Relaxed structures: P42/mnm CrO2(110) on Fm-3m Ni(110)

3 cells of CrO2(110) on 6 of Ni(110), with [1-10] along [1-1-1]; the film is strained by −2.8% and −3.6% in the plane and +3.5% along its normal. The learned potential PET-MAD placed the film on the substrate, for up to three pairs of terminations. DFT then relaxed up to 6 Å on each side of the interface, with the rest of the substrate held and the rest of the film rigid, and the same atoms of each slab alone.

The strained slab of P42/mnm CrO2(110) alone (24 Cr and 48 O atoms), relaxed in r2SCAN+rVV10:
72
Lattice="4.9059 3.469 0 -4.9059 6.938 0 0 0 25.6" pbc="T T F"
O 1.229 3.467 6.847
O -0.415 5.792 6.844
O -2.045 8.097 6.844
Cr 2.036 2.323 7.897
Cr 0.404 4.632 7.928
O -2.742 5.875 7.947
Cr -1.229 6.941 7.888
O 0.281 8.012 7.947
O 0.53 1.248 7.952
O 3.553 3.385 7.951
O -1.106 3.563 7.959
O 1.915 5.699 7.959
Cr -1.23 1.739 8.241
Cr -2.866 4.053 8.242
Cr -4.501 6.365 8.241
O 1.225 3.47 9.284
O -0.422 5.799 9.283
O -2.05 8.101 9.28
O -1.229 1.74 9.986
O -2.866 4.055 9.986
O -4.501 6.367 9.984
O 1.067 1.632 11.206
O 3.012 3.007 11.207
Cr 1.222 3.476 11.169
O -0.568 3.946 11.203
O 1.375 5.321 11.204
Cr -0.415 5.791 11.166
O -2.205 6.259 11.206
O -0.26 7.635 11.206
Cr -2.049 8.102 11.156
Cr -0.413 0.584 11.282
Cr -2.048 2.897 11.281
Cr -3.684 5.21 11.283
O -1.231 1.741 12.461
O -2.866 4.054 12.461
O -4.502 6.367 12.461
O 1.222 3.476 13.139
O -0.413 5.788 13.139
O -2.049 8.101 13.139
O 0.555 1.27 14.413
Cr -1.231 1.741 14.413
Cr 2.04 2.32 14.413
O 3.524 3.369 14.413
O -1.08 3.582 14.413
Cr -2.866 4.054 14.413
Cr 0.404 4.632 14.413
O 1.889 5.682 14.413
O -2.716 5.895 14.413
Cr -4.502 6.367 14.413
Cr -1.231 6.945 14.413
O 0.254 7.995 14.413
O 1.222 3.476 15.686
O -0.413 5.788 15.686
O -2.049 8.101 15.686
O -1.231 1.741 16.364
O -2.866 4.054 16.364
O -4.502 6.367 16.364
Cr -0.413 0.585 17.638
O 1.071 1.635 17.638
Cr -2.049 2.898 17.638
O 3.008 3.004 17.638
Cr 1.222 3.476 17.638
O -0.564 3.947 17.638
Cr -3.684 5.21 17.638
O 1.373 5.317 17.638
Cr -0.413 5.788 17.638
O -2.199 6.26 17.638
O -0.263 7.63 17.638
Cr -2.049 8.101 17.638
O -1.231 1.741 18.911
O -2.866 4.054 18.911
O -4.502 6.367 18.911
